Relaxed point defects in CsIrS2O8 (C2/m)

Each is one defect in a periodic cell, named by the atoms that it adds and removes. Nearby atoms may have rearranged, and its site needn't be the most stable one. Unless it was free, the lattice is the bulk crystal's, which may come from another functional.

One Cs vacancy (Cs3Ir4O32S8, charge -1), loosely relaxed in r2SCAN:
47
Lattice="-8.069 -5.231 0.0978 8.069 -5.231 -0.0978 -1.0993 -5.231 8.6063" pbc="T T T"
O 5.251 -5.222 1.392
O 1.308 -7.78 1.499
O -2.769 -5.239 1.529
O 1.308 -2.691 1.5
S 4.623 -5.231 2.681
O -0.264 -11.877 2.782
O 3.737 -9.257 2.758
O -0.273 -9.039 2.796
S 0.608 -7.834 2.752
O -0.296 -6.629 2.839
O 3.733 -6.442 2.762
S -3.442 -5.232 2.805
O -0.31 -3.823 2.847
S 0.607 -2.629 2.751
O -4.352 -9.264 2.87
O -4.334 -6.437 2.861
O -2.562 -10.464 3.96
O 1.464 -7.845 3.964
O -2.579 -5.233 3.999
O -6.611 -7.849 4.065
Ir 3.494 -7.848 4.244
Ir -0.541 -10.466 4.255
Ir -4.586 -7.853 4.347
Ir -0.562 -5.229 4.333
O 5.516 -7.844 4.524
O 1.483 -10.461 4.595
O -2.56 -7.847 4.627
O 1.463 -5.234 4.634
O -0.772 -11.883 5.743
O 3.235 -9.255 5.724
O 3.261 -6.426 5.71
S -1.698 -13.071 5.835
S 2.342 -10.458 5.793
O -4.837 -9.247 5.834
O -0.809 -9.074 5.758
S -1.703 -7.862 5.838
O -0.813 -6.663 5.795
O -4.84 -6.436 5.831
O -0.839 -3.83 5.819
S -5.719 -10.464 5.912
O -2.4 -12.996 7.085
O 1.661 -10.456 7.065
O -2.401 -7.909 7.092
O -6.344 -10.477 7.202
Cs 2.933 -7.85 8.543
Cs -1.098 -10.465 8.603
Cs -5.133 -7.844 8.647

One Ir vacancy (Cs4Ir3O32S8, charge -3), loosely relaxed in r2SCAN:
47
Lattice="-8.069 -5.231 0.0978 8.069 -5.231 -0.0978 -1.0993 -5.231 8.6063" pbc="T T T"
Cs -0.003 -10.461 0.094
O 1.402 -7.644 1.396
O 5.212 -5.228 1.379
O 1.399 -2.82 1.398
O -2.839 -5.233 1.45
O -0.272 -8.906 2.571
S 0.617 -7.782 2.624
S 0.614 -2.679 2.625
O 3.735 -9.248 2.744
O -8.342 -6.784 2.669
O -0.222 -6.516 2.735
S 4.661 -5.23 2.736
O -0.227 -3.943 2.738
O -4.339 -6.442 2.843
O 3.731 -6.446 2.757
S -3.46 -5.231 2.757
O -4.345 -9.25 2.856
O -2.513 -10.46 3.929
O 1.467 -7.824 3.852
O -2.555 -5.232 3.909
O -6.604 -7.868 3.95
Ir 3.482 -7.845 4.248
Ir -4.589 -7.847 4.346
Ir -0.551 -5.232 4.3
O 5.497 -7.866 4.646
O 1.409 -10.459 4.667
O -2.574 -7.823 4.742
O 1.45 -5.23 4.685
O 3.236 -9.247 5.74
S 2.303 -10.461 5.763
O -4.837 -9.25 5.85
O -4.833 -6.444 5.836
O 3.23 -6.444 5.755
S -5.715 -10.462 5.935
O -0.876 -6.526 5.853
O -0.894 -3.955 5.862
S -1.719 -13.142 5.97
O -0.818 -12.026 6.016
O -0.84 -8.916 6.022
S -1.722 -7.786 5.969
O 1.751 -10.462 7.12
O -2.503 -13.267 7.2
O -6.335 -10.46 7.242
O -2.506 -7.642 7.197
Cs -1.105 -10.466 8.496
Cs 2.935 -12.966 8.551
Cs 2.932 -7.957 8.551

One Ir vacancy (Cs4Ir3O32S8, charge -2, atomic moments summing to 1 μB), loosely relaxed in r2SCAN:
47
Lattice="-8.069 -5.231 0.0978 8.069 -5.231 -0.0978 -1.0993 -5.231 8.6063" pbc="T T T"
Cs -0.004 -10.461 0.116
O 1.398 -7.635 1.43
O 5.222 -5.229 1.417
O 1.393 -2.828 1.43
O -2.824 -5.234 1.463
O -0.256 -12.007 2.63
O -0.258 -8.914 2.625
O 3.739 -9.247 2.747
S 0.625 -7.789 2.656
S 0.623 -2.673 2.657
O -0.231 -6.523 2.776
O -4.333 -6.442 2.849
O 3.725 -6.445 2.782
S -3.453 -5.229 2.761
S 4.665 -5.231 2.766
O -0.236 -3.936 2.781
O -4.346 -9.246 2.88
O 1.482 -7.801 3.888
O -2.552 -5.229 3.923
O -2.526 -10.459 3.973
O -6.588 -7.898 3.988
Ir 3.484 -7.846 4.249
Ir -4.589 -7.847 4.344
Ir -0.558 -5.234 4.293
O 1.421 -10.461 4.622
O 5.484 -7.89 4.609
O -2.591 -7.793 4.705
O 1.443 -5.233 4.674
S 2.299 -10.461 5.731
O 3.241 -9.247 5.714
O 3.225 -6.444 5.749
O -4.845 -9.249 5.843
O -0.865 -6.53 5.815
O -4.831 -6.448 5.812
O -0.879 -3.948 5.822
S -1.726 -13.137 5.937
S -5.723 -10.462 5.932
S -1.729 -7.79 5.936
O -0.835 -12.018 5.964
O -0.856 -8.921 5.964
O 1.742 -10.461 7.08
O -2.497 -13.282 7.165
O -6.353 -10.459 7.23
O -2.499 -7.633 7.162
Cs -1.102 -10.467 8.481
Cs 2.932 -12.959 8.551
Cs 2.933 -7.965 8.554

One interstitial O atom (Cs4Ir4O33S8, charge -2), loosely relaxed in r2SCAN:
49
Lattice="-8.069 -5.231 0.0978 8.069 -5.231 -0.0978 -1.0993 -5.231 8.6063" pbc="T T T"
Cs 8.017 -5.235 -0.079
Cs 3.55 -2.529 -0.009
Cs -0.124 -5.251 0.084
Cs -3.993 -2.628 0.065
O 0.732 -2.752 1.069
O 5.285 -5.298 1.409
O 1.296 -7.896 1.506
O -2.805 -4.987 1.484
O -6.518 -6.24 2.364
S 0.762 -2.262 2.509
S 4.625 -5.26 2.691
O -0.197 -3.919 2.728
O -4.33 -9.285 2.812
O -0.335 -9.05 2.826
S 0.59 -7.876 2.767
O -0.251 -6.645 2.82
O -3.944 -6.549 2.784
O 3.744 -6.477 2.792
S -3.37 -5.175 2.801
O 3.607 -9.393 2.918
O -0.583 -12.074 3.06
O -6.461 -8.09 3.801
O -2.466 -5.047 3.949
O -2.585 -10.432 3.98
O 1.45 -7.917 3.973
Ir -0.57 -10.478 4.32
Ir 3.462 -7.866 4.315
Ir -4.525 -7.823 4.269
Ir -0.457 -5.134 4.254
O 5.465 -7.81 4.646
O 1.545 -5.315 4.609
O 1.428 -10.527 4.744
O -2.467 -7.79 4.696
O -0.69 -3.697 5.715
O -4.832 -9.203 5.801
O 3.131 -9.2 5.847
O -4.724 -6.377 5.761
O 3.312 -6.397 5.777
S -1.679 -13.055 5.885
O -0.905 -11.769 5.879
S 2.357 -10.499 5.86
S -5.679 -10.432 5.891
O -0.753 -9.022 5.859
S -1.632 -7.806 5.912
O -0.746 -6.617 5.891
O -2.387 -7.837 7.15
O -2.309 -13.176 7.181
O 1.781 -10.611 7.184
O -6.352 -10.403 7.171

One interstitial Cs atom (Cs5Ir4O32S8, charge +1), loosely relaxed in r2SCAN:
49
Lattice="-8.069 -5.231 0.0978 8.069 -5.231 -0.0978 -1.0993 -5.231 8.6063" pbc="T T T"
Cs 0.08 -5.23 0.027
Cs -3.953 -7.848 0.082
Cs -3.952 -2.614 0.076
Cs -6.425 -5.23 1.008
O 5.314 -5.265 1.458
O 1.367 -7.621 1.584
O -2.642 -5.244 1.625
O 1.365 -2.85 1.581
O -0.149 -11.892 2.763
O 3.842 -9.24 2.801
O -0.155 -9.031 2.767
S 0.662 -7.763 2.836
S 4.687 -5.231 2.755
S 0.665 -2.7 2.835
O -4.236 -9.234 2.899
O -4.27 -6.414 2.919
O 3.769 -6.409 2.85
S -3.339 -5.228 2.883
O -0.315 -6.647 2.972
O -0.318 -3.81 2.98
O -2.464 -10.471 4.003
O 1.521 -7.821 4.036
O -6.54 -7.873 4.128
O -2.528 -5.237 4.113
Ir -0.433 -10.465 4.23
Ir 3.556 -7.838 4.29
Ir -4.501 -7.857 4.377
Ir -0.507 -5.232 4.433
O 5.596 -7.822 4.54
O 1.587 -10.461 4.55
O -2.462 -7.874 4.629
O 1.527 -5.222 4.654
O -0.62 -11.884 5.683
O -0.624 -9.046 5.689
S -1.603 -12.993 5.83
S 2.397 -10.467 5.783
O -4.701 -9.292 5.812
O 3.318 -9.273 5.753
S -1.603 -7.931 5.828
O 3.287 -6.467 5.773
S -5.628 -10.463 5.906
O -0.787 -6.662 5.898
O -4.773 -6.447 5.86
O -0.793 -3.803 5.902
O 1.697 -10.458 7.04
O -2.302 -12.845 7.084
O -2.307 -8.073 7.08
O -6.263 -10.42 7.198
Cs 5.485 -10.471 7.666

One interstitial Ir atom (Cs4Ir5O32S8, charge +3), loosely relaxed in r2SCAN:
49
Lattice="-8.069 -5.231 0.0978 8.069 -5.231 -0.0978 -1.0993 -5.231 8.6063" pbc="T T T"
O 5.331 -5.229 1.436
O 1.353 -7.59 1.511
O -2.819 -5.232 1.503
O 1.352 -2.874 1.512
O 0.099 -11.713 2.731
Ir 1.827 -10.462 2.67
O 0.096 -9.213 2.73
O 3.734 -6.44 2.744
S 4.633 -5.231 2.687
O -4.343 -9.26 2.848
O 3.558 -9.294 2.756
S 0.673 -7.729 2.757
S -3.433 -5.232 2.775
S 0.673 -2.735 2.76
O -0.469 -6.811 2.913
O -4.511 -6.402 2.853
O -0.468 -3.654 2.917
O -2.607 -10.463 4.009
O 1.474 -7.703 3.992
O -2.641 -5.232 3.975
O -6.594 -7.988 4.092
Ir 3.484 -7.782 4.224
Ir -0.613 -10.462 4.308
Ir -4.582 -7.909 4.326
Ir -0.592 -5.233 4.317
O 5.498 -7.884 4.46
O 1.399 -10.461 4.639
O -2.568 -7.811 4.559
O 1.427 -5.231 4.625
O 3.253 -9.257 5.669
O -0.764 -6.704 5.715
O 3.252 -6.429 5.699
O -0.769 -3.766 5.719
S -1.745 -13.079 5.792
O -0.929 -11.814 5.784
S 2.422 -10.46 5.83
O -4.824 -9.258 5.802
O -0.929 -9.116 5.787
S -1.743 -7.849 5.793
O -4.806 -6.423 5.762
S -5.738 -10.463 5.894
O -2.453 -13.144 7.036
O 1.683 -10.463 7.044
O -2.45 -7.782 7.038
O -6.354 -10.466 7.189
Cs 6.753 -10.464 8.263
Cs 2.945 -13.024 8.482
Cs 2.945 -7.9 8.482
Cs -1.188 -10.465 8.557

One interstitial Ir atom (Cs4Ir5O32S8, charge +2, atomic moments summing to 0.9 μB), loosely relaxed in r2SCAN:
49
Lattice="-8.069 -5.231 0.0978 8.069 -5.231 -0.0978 -1.0993 -5.231 8.6063" pbc="T T T"
O 5.297 -5.228 1.411
O 1.342 -7.534 1.512
O -2.796 -5.232 1.488
O 1.342 -2.932 1.513
Ir 1.835 -10.463 2.535
O 0.099 -11.717 2.677
O 3.593 -9.285 2.72
O 0.099 -9.208 2.678
S 4.623 -5.231 2.68
S 0.667 -7.733 2.753
O -4.475 -6.41 2.819
O 3.733 -6.441 2.755
S -3.438 -5.231 2.752
S 0.667 -2.73 2.754
O -4.34 -9.256 2.856
O -0.486 -6.823 2.927
O -0.485 -3.641 2.929
O -2.573 -10.462 3.971
O 1.462 -7.716 3.989
O -2.64 -5.231 3.955
O -6.607 -7.976 4.088
Ir 3.47 -7.812 4.242
Ir -0.567 -10.463 4.277
Ir -4.599 -7.881 4.341
Ir -0.598 -5.232 4.312
O 5.49 -7.884 4.48
O -2.579 -7.811 4.579
O 1.424 -5.231 4.617
O 1.419 -10.463 4.731
O 3.25 -9.254 5.729
O -0.764 -6.705 5.717
O 3.236 -6.43 5.71
O -0.767 -3.761 5.719
S -1.735 -13.066 5.792
O -0.912 -11.808 5.764
O -4.839 -9.258 5.812
O -0.914 -9.121 5.766
S -1.734 -7.861 5.792
O -4.813 -6.434 5.825
S -5.745 -10.462 5.893
S 2.394 -10.462 5.882
O -2.422 -13.114 7.051
O -2.421 -7.811 7.052
O -6.383 -10.465 7.179
O 1.746 -10.463 7.158
Cs 6.711 -10.464 8.246
Cs 2.919 -13.049 8.494
Cs -1.173 -10.463 8.545
Cs 2.922 -7.876 8.496

One interstitial S atom (Cs4Ir4O32S9, charge +1, atomic moments summing to 0.8 μB), loosely relaxed in r2SCAN:
49
Lattice="-8.069 -5.231 0.0978 8.069 -5.231 -0.0978 -1.0993 -5.231 8.6063" pbc="T T T"
Cs -0.026 -10.382 0.069
O -2.211 -6.291 1.458
O 5.253 -5.082 1.514
O 1.17 -7.53 1.643
O 1.202 -2.524 1.563
O -3.649 -4.494 1.938
S -3.013 -5.84 2.535
S 3.076 -9.292 2.736
O -0.115 -9.14 2.823
O -4.21 -6.667 2.793
O 3.805 -6.498 2.752
S 4.592 -5.214 2.783
S 0.547 -2.625 2.843
S 0.529 -7.793 2.904
O -0.206 -3.93 2.862
O -0.456 -11.976 2.979
O -4.502 -9.367 3.053
O -0.52 -6.815 3.205
O -2.493 -5.38 3.821
O -2.608 -10.436 4.068
O -6.635 -7.801 4.12
O 1.407 -7.709 4.113
Ir 3.423 -7.836 4.26
Ir -0.591 -10.446 4.354
Ir -4.612 -7.862 4.422
Ir -0.558 -5.213 4.433
O 5.457 -7.963 4.535
O 1.426 -10.482 4.627
O -2.602 -7.892 4.754
O 1.435 -5.175 4.804
O -0.697 -8.926 5.748
O -4.713 -6.261 5.731
O 3.368 -6.246 5.713
S 2.321 -10.429 5.796
O 3.069 -9.119 5.8
O -0.728 -3.661 5.77
S -1.783 -13.06 5.867
O -1.067 -11.742 5.874
S -1.714 -7.837 5.933
S -5.704 -10.394 6.047
O -4.97 -9.074 6.027
O -0.974 -6.528 5.962
O -2.492 -13.177 7.109
O 1.657 -10.54 7.065
O -2.37 -7.971 7.208
O -6.316 -10.515 7.345
Cs 3.015 -12.789 8.473
Cs 2.675 -7.982 8.477
Cs -0.98 -10.395 8.588

O in place of one Cs atom (Cs3Ir4O33S8, charge -1), loosely relaxed in r2SCAN:
48
Lattice="-8.069 -5.231 0.0978 8.069 -5.231 -0.0978 -1.0993 -5.231 8.6063" pbc="T T T"
Cs 3.902 -7.842 -0.043
Cs -4.01 -7.845 0.056
Cs 0.022 -5.256 0.068
O 5.242 -5.099 1.42
O 1.293 -7.658 1.536
O 1.327 -2.712 1.526
O -2.758 -5.231 1.568
O 3.815 -6.463 2.741
S 4.623 -5.195 2.704
O -0.25 -11.862 2.762
O 3.718 -9.266 2.788
O -0.21 -9.053 2.762
S 0.602 -7.802 2.784
S -3.444 -5.227 2.834
S 0.607 -2.621 2.76
O -0.379 -6.666 2.935
O -4.323 -6.443 2.89
O -0.32 -3.809 2.868
O -4.428 -9.299 2.97
O -2.546 -10.401 3.978
O 1.468 -7.808 3.989
O -2.592 -5.212 4.041
O -6.63 -7.834 4.093
Ir -0.517 -10.462 4.23
Ir 3.506 -7.821 4.248
Ir -4.627 -7.829 4.387
Ir -0.571 -5.189 4.365
O 5.529 -7.82 4.519
O 1.496 -10.439 4.56
O 1.452 -5.217 4.657
O -2.589 -7.797 4.756
O -0.774 -11.842 5.737
O 3.215 -9.219 5.734
O -0.742 -9.03 5.709
O 3.313 -6.355 5.677
S -1.7 -13.028 5.841
S 2.327 -10.427 5.783
S -1.608 -7.836 5.836
O -4.86 -6.402 5.846
O -0.831 -3.782 5.837
S -5.725 -10.448 5.931
O -4.9 -9.188 5.895
O -0.806 -6.611 5.863
O 1.614 -10.41 7.035
O -2.405 -12.939 7.085
O -6.35 -10.534 7.217
O -2.192 -8.082 7.232
O -2.657 -6.867 7.944

O in place of one Cs atom (Cs3Ir4O33S8, charge -3), loosely relaxed in r2SCAN:
48
Lattice="-8.069 -5.231 0.0978 8.069 -5.231 -0.0978 -1.0993 -5.231 8.6063" pbc="T T T"
Cs -3.842 -2.56 0.074
O 1.313 -7.615 1.518
O 5.55 -5.254 1.477
O 1.298 -2.806 1.503
O -2.713 -5.281 1.582
O 3.781 -9.252 2.742
O 3.879 -6.415 2.739
S 4.803 -5.234 2.702
O -0.162 -11.903 2.819
O -4.148 -9.251 2.811
O -0.051 -9.123 2.761
S 0.65 -7.812 2.78
S -3.442 -5.253 2.829
S 0.628 -2.698 2.772
O -4.338 -6.445 2.875
O -0.34 -3.856 2.884
O -0.397 -6.736 2.953
O -2.435 -10.47 4.02
O 1.51 -7.738 3.969
O -2.608 -5.254 4.049
O -6.583 -7.981 4.061
Ir 3.51 -7.861 4.249
Ir -0.307 -10.471 4.306
Ir -4.584 -7.869 4.357
Ir -0.601 -5.254 4.407
O 1.706 -10.474 4.619
O 5.549 -7.863 4.554
O -2.555 -7.858 4.674
O 1.419 -5.245 4.741
O -0.589 -8.879 5.612
O -0.658 -11.968 5.71
O -4.796 -9.304 5.822
O 3.295 -9.144 5.758
S -1.661 -7.88 5.848
O 3.236 -6.47 5.755
S -1.66 -13.061 5.854
O -4.886 -6.652 5.903
O -0.879 -3.882 5.906
S -5.698 -10.486 5.964
O -0.966 -6.55 5.952
S 2.477 -10.474 6.179
O 1.151 -10.402 6.881
O -2.352 -12.892 7.103
O -2.312 -8.14 7.105
O -6.284 -10.466 7.276
O 3.346 -10.487 7.472
Cs 3 -7.938 8.549
Cs -1.059 -10.504 8.591

O in place of one Cs atom (Cs3Ir4O33S8, charge -4, atomic moments summing to 1 μB), loosely relaxed in r2SCAN:
48
Lattice="-8.069 -5.231 0.0978 8.069 -5.231 -0.0978 -1.0993 -5.231 8.6063" pbc="T T T"
Cs -0.041 -5.27 0.006
Cs 4.121 -2.694 -0.045
Cs -3.877 -2.582 0.076
O 1.32 -7.607 1.488
O -2.958 -5.27 1.536
O 5.554 -5.259 1.468
O 1.307 -2.826 1.481
O 3.529 -9.241 2.69
O -0.003 -9.148 2.737
O 3.901 -6.431 2.733
S 4.812 -5.241 2.696
S 0.626 -2.704 2.749
O -0.117 -11.875 2.788
O -4.139 -9.26 2.809
S 0.649 -7.806 2.753
O -4.576 -6.471 2.802
S -3.682 -5.254 2.801
O -0.418 -6.77 2.906
O -0.375 -3.813 2.852
O 1.505 -7.708 3.947
O -2.424 -10.474 4.008
O -6.589 -8.01 4.044
O -2.89 -5.258 3.997
Ir -0.305 -10.467 4.301
Ir 3.504 -7.867 4.257
Ir -4.586 -7.863 4.356
Ir -0.597 -5.253 4.393
O 1.692 -10.474 4.641
O 5.544 -7.9 4.596
O -2.55 -7.832 4.692
O 1.709 -5.246 4.769
O -0.601 -8.892 5.626
O -0.712 -11.917 5.739
O 3.242 -9.126 5.786
O 3.499 -6.474 5.795
S -1.648 -13.074 5.885
O -4.546 -9.278 5.872
S -1.653 -7.862 5.869
O -4.902 -6.649 5.91
O -0.821 -3.846 5.915
S -5.45 -10.481 5.976
O -0.949 -6.557 5.973
S 2.46 -10.476 6.2
O 1.143 -10.424 6.907
O -2.299 -8.133 7.132
O -2.322 -12.926 7.153
O -6.024 -10.468 7.306
O 3.333 -10.491 7.488

O in place of one S atom (Cs4Ir4O33S7, charge +2, atomic moments summing to 3.6 μB), loosely relaxed in r2SCAN:
48
Lattice="-8.069 -5.231 0.0978 8.069 -5.231 -0.0978 -1.0993 -5.231 8.6063" pbc="T T T"
Cs -0.043 -5.222 0.097
Cs -3.936 -2.788 0.206
O 5.154 -5.071 1.36
O 1.309 -7.795 1.549
O 1.265 -2.52 1.516
O -2.769 -5.171 1.619
O 3.776 -6.449 2.738
S 4.572 -5.18 2.666
S 0.628 -7.833 2.81
S 0.62 -2.569 2.795
O -0.304 -11.824 2.895
O 3.666 -9.306 2.915
O -0.197 -9.096 2.855
O -0.315 -6.677 2.915
O -4.283 -6.466 2.923
S -3.418 -5.227 2.895
O -0.247 -3.785 2.859
O -4.466 -9.285 3.005
O -2.537 -10.419 3.884
O 1.491 -7.816 4.025
O -6.572 -7.76 4.085
O -2.546 -5.211 4.076
Ir 3.506 -7.822 4.298
Ir -0.519 -5.195 4.327
Ir -0.546 -10.446 4.359
Ir -4.556 -7.787 4.43
O 5.51 -7.843 4.477
O -2.531 -7.884 4.642
O 1.505 -5.193 4.577
O 1.197 -10.461 4.853
O 3.441 -6.235 5.561
O 3.297 -8.918 5.665
O -4.347 -6.441 5.715
O -0.691 -3.645 5.682
S -1.734 -13.052 5.827
O -0.823 -9.069 5.824
O -0.784 -6.639 5.779
O -1.047 -11.714 5.869
S -5.696 -10.411 5.862
O -4.894 -9.132 5.909
S -1.684 -7.825 5.868
O 1.448 -11.478 6.154
O 2.636 -11.171 6.553
O -2.459 -13.192 7.052
O -6.343 -10.571 7.129
O -2.365 -7.827 7.129
Cs 2.886 -7.813 8.525
Cs -1.119 -15.657 8.59

O in place of one S atom (Cs4Ir4O33S7, charge -2), loosely relaxed in r2SCAN:
48
Lattice="-8.069 -5.231 0.0978 8.069 -5.231 -0.0978 -1.0993 -5.231 8.6063" pbc="T T T"
Cs -3.528 -2.732 0.303
O 1.16 -7.686 1.335
O 5.447 -5.161 1.395
O 1.34 -2.631 1.511
O -2.881 -5.458 1.595
S 0.506 -7.666 2.618
O 3.741 -9.242 2.694
O -0.311 -8.912 2.748
O -0.419 -6.489 2.703
O 3.813 -6.309 2.724
S 4.722 -5.136 2.661
O -0.147 -11.714 2.759
O -4.176 -9.124 2.782
O -0.361 -3.652 2.832
S 0.647 -2.523 2.775
S -3.535 -5.283 2.869
O -4.481 -6.393 3.112
O 1.372 -7.548 3.787
O -2.475 -10.417 3.943
O -2.619 -5.209 4.034
O -6.608 -7.782 4.092
Ir 3.297 -7.876 4.19
Ir -0.366 -10.286 4.257
Ir -0.602 -5.115 4.273
O 1.659 -10.24 4.407
Ir -4.583 -7.862 4.538
O 5.367 -7.848 4.605
O 1.421 -5.066 4.628
O -2.529 -7.875 4.827
O 2.39 -9.315 5.235
O -0.848 -11.805 5.672
S -1.738 -12.985 5.809
O -4.661 -9.522 5.781
O -0.57 -8.902 5.767
O 2.889 -6.627 5.787
O -0.79 -6.493 5.787
O -0.854 -3.753 5.777
S -5.787 -10.488 5.916
S -1.555 -7.781 5.914
O -4.552 -6.959 6.321
O 2.751 -11.105 6.811
O -2.352 -12.956 7.125
O -6.444 -10.339 7.191
O -2.051 -7.834 7.27
O 1.587 -11.516 7.523
Cs 2.709 -8.471 8.19
Cs -0.928 -10.476 8.483
Cs -1.029 -15.559 8.596

O in place of one S atom (Cs4Ir4O33S7, charge +1, atomic moments summing to 0.9 μB), loosely relaxed in r2SCAN:
48
Lattice="-8.069 -5.231 0.0978 8.069 -5.231 -0.0978 -1.0993 -5.231 8.6063" pbc="T T T"
Cs -0.027 -5.218 0.086
Cs -3.883 -2.768 0.193
O 5.196 -5.114 1.348
O 1.292 -7.768 1.53
O 1.264 -2.505 1.519
O -2.776 -5.195 1.6
S 4.574 -5.18 2.646
O 3.776 -6.457 2.719
O -0.165 -9.119 2.827
S 0.62 -7.838 2.798
O -0.218 -3.828 2.825
S 0.614 -2.577 2.8
O -0.348 -11.87 2.907
O -4.442 -9.28 2.932
O 3.696 -9.264 2.869
O -0.346 -6.703 2.926
O -4.3 -6.439 2.929
S -3.428 -5.228 2.883
O -2.556 -10.42 3.882
O 1.5 -7.803 3.998
O -6.59 -7.766 4.086
O -2.542 -5.211 4.055
Ir 3.507 -7.825 4.3
Ir -0.522 -5.203 4.327
Ir -0.55 -10.439 4.351
Ir -4.569 -7.789 4.438
O 5.513 -7.853 4.477
O 1.505 -5.196 4.601
O -2.546 -7.892 4.695
O 1.249 -10.445 4.858
O 3.432 -6.248 5.579
O 3.283 -8.949 5.664
O -4.378 -6.353 5.727
O -0.687 -3.637 5.67
S -1.737 -13.05 5.826
O -0.755 -9.018 5.802
O -0.825 -6.592 5.823
O -1.073 -11.708 5.874
S -5.696 -10.413 5.891
S -1.676 -7.822 5.889
O -4.927 -9.131 5.954
O 1.414 -11.365 6.131
O 2.647 -11.194 6.604
O -2.455 -13.207 7.058
O -6.358 -10.604 7.151
O -2.315 -7.87 7.176
Cs 6.937 -10.444 8.494
Cs 2.873 -7.862 8.531

O in place of one S atom (Cs4Ir4O33S7, charge -1, atomic moments summing to 0.9 μB), loosely relaxed in r2SCAN:
48
Lattice="-8.069 -5.231 0.0978 8.069 -5.231 -0.0978 -1.0993 -5.231 8.6063" pbc="T T T"
Cs -3.75 -2.78 0.189
O 1.133 -7.689 1.312
O 5.364 -5.177 1.405
O 1.356 -2.675 1.541
O -2.861 -5.4 1.58
S 0.496 -7.69 2.607
O 3.724 -9.252 2.708
O -0.291 -8.956 2.733
O -0.437 -6.524 2.724
S 4.698 -5.199 2.697
O -0.128 -11.737 2.763
O 3.831 -6.407 2.767
S 0.66 -2.55 2.8
O -4.245 -9.208 2.875
S -3.522 -5.276 2.859
O -0.356 -3.666 2.881
O -4.436 -6.433 3.059
O 1.382 -7.547 3.762
O -2.463 -10.464 3.949
O -2.622 -5.223 4.032
O -6.589 -7.782 4.12
Ir 3.288 -7.904 4.222
Ir -0.368 -10.318 4.252
Ir -0.601 -5.147 4.296
O 1.65 -10.222 4.425
Ir -4.568 -7.879 4.499
O 5.352 -7.868 4.651
O 1.417 -5.081 4.651
O -2.525 -7.923 4.765
O 2.296 -9.286 5.282
O -0.815 -11.832 5.676
O -0.58 -8.922 5.738
S -1.727 -12.999 5.834
O -4.689 -9.48 5.817
O 2.924 -6.611 5.792
O -0.843 -6.519 5.809
O -0.863 -3.783 5.801
S -5.789 -10.489 5.933
S -1.584 -7.822 5.892
O -4.4 -6.826 6.196
O 2.95 -10.936 6.753
O -2.323 -12.95 7.158
O 1.742 -11.22 7.183
O -6.448 -10.375 7.212
O -2.128 -7.913 7.227
Cs 2.834 -8.12 8.423
Cs -0.998 -10.434 8.521
Cs -1.111 -15.628 8.582

Cs in place of one O atom (Cs5Ir4O31S8, charge +1), loosely relaxed in r2SCAN:
48
Lattice="-8.069 -5.231 0.0978 8.069 -5.231 -0.0978 -1.0993 -5.231 8.6063" pbc="T T T"
Cs -3.879 -7.807 0.109
Cs -3.882 -2.649 0.113
Cs 1.721 -5.238 0.649
O 1.397 -8.052 1.516
O -2.796 -5.234 1.511
O 5.342 -5.232 1.458
O 1.397 -2.411 1.518
O -0.116 -6.615 2.659
S 4.668 -5.23 2.737
O -0.118 -3.843 2.663
O 3.788 -9.253 2.806
S 0.672 -7.902 2.757
O 3.769 -6.437 2.784
S -3.405 -5.23 2.821
S 0.67 -2.556 2.759
O -0.33 -11.916 2.88
O -4.295 -9.25 2.879
O -0.33 -9.003 2.884
O -4.288 -6.432 2.909
O -2.553 -10.463 4.038
O 1.495 -7.86 3.979
O -2.465 -5.232 3.951
O -6.575 -7.831 4.078
Ir -0.431 -5.231 4.161
Ir -0.511 -10.461 4.325
Ir 3.519 -7.873 4.283
Ir -4.55 -7.82 4.383
O 1.503 -10.459 4.534
O 5.567 -7.875 4.523
O 1.576 -5.23 4.52
O -2.503 -7.819 4.621
O -0.638 -6.644 5.629
O -0.639 -3.821 5.632
S -1.602 -13.159 5.786
O -0.778 -11.887 5.814
S 2.28 -10.46 5.841
O -4.791 -9.26 5.846
O 3.209 -9.232 5.781
O -0.78 -9.039 5.816
S -1.603 -7.766 5.785
O 3.272 -6.437 5.752
S -5.703 -10.462 5.861
O -4.87 -6.465 5.884
O -2.263 -13.281 7.065
O -6.41 -10.458 7.115
O -2.262 -7.641 7.065
Cs -2.631 -10.464 7.668
Cs -9.103 -10.46 8.696

Ir in place of one O atom (Cs4Ir5O31S8, charge +1), loosely relaxed in r2SCAN:
48
Lattice="-8.069 -5.231 0.0978 8.069 -5.231 -0.0978 -1.0993 -5.231 8.6063" pbc="T T T"
Cs -4.033 -7.8 0.083
Cs -4.035 -2.646 0.056
O 1.163 -8.097 1.447
O 5.039 -5.226 1.456
O 1.169 -2.367 1.466
O -2.594 -5.3 1.599
O 3.925 -9.193 2.736
S 0.523 -7.968 2.722
S 4.334 -5.225 2.716
S 0.512 -2.508 2.731
O 3.439 -6.444 2.763
S -3.309 -5.215 2.84
O -0.629 -12.029 2.866
O -4.62 -9.229 2.859
O -0.626 -8.899 2.858
O 0.083 -6.581 2.908
O -4.305 -6.354 2.941
O 0.056 -3.894 2.894
Ir 1.6 -10.491 3.94
O 1.499 -8.381 3.892
O -2.913 -10.459 4.018
O -6.593 -7.357 4.022
O -2.489 -5.237 4.06
Ir -0.788 -10.455 4.26
Ir 3.51 -7.862 4.27
Ir -4.565 -7.835 4.388
Ir -0.472 -5.232 4.379
O 5.503 -7.778 4.569
O -2.567 -7.898 4.665
O 1.517 -5.221 4.667
O -0.765 -11.867 5.726
O -0.762 -9.042 5.721
S 2.622 -10.464 5.811
O 3.52 -9.234 5.82
O -0.846 -6.628 5.834
O 3.227 -6.475 5.776
O -0.846 -3.824 5.826
S -1.696 -13.042 5.861
O -4.806 -9.253 5.868
S -1.697 -7.871 5.861
O -4.548 -6.466 5.934
S -5.684 -10.468 5.963
O 1.86 -10.457 7.044
O -2.339 -12.984 7.145
O -2.341 -7.938 7.143
O -6.354 -10.457 7.235
Cs 6.617 -10.46 8.437
Cs -0.892 -10.466 8.569
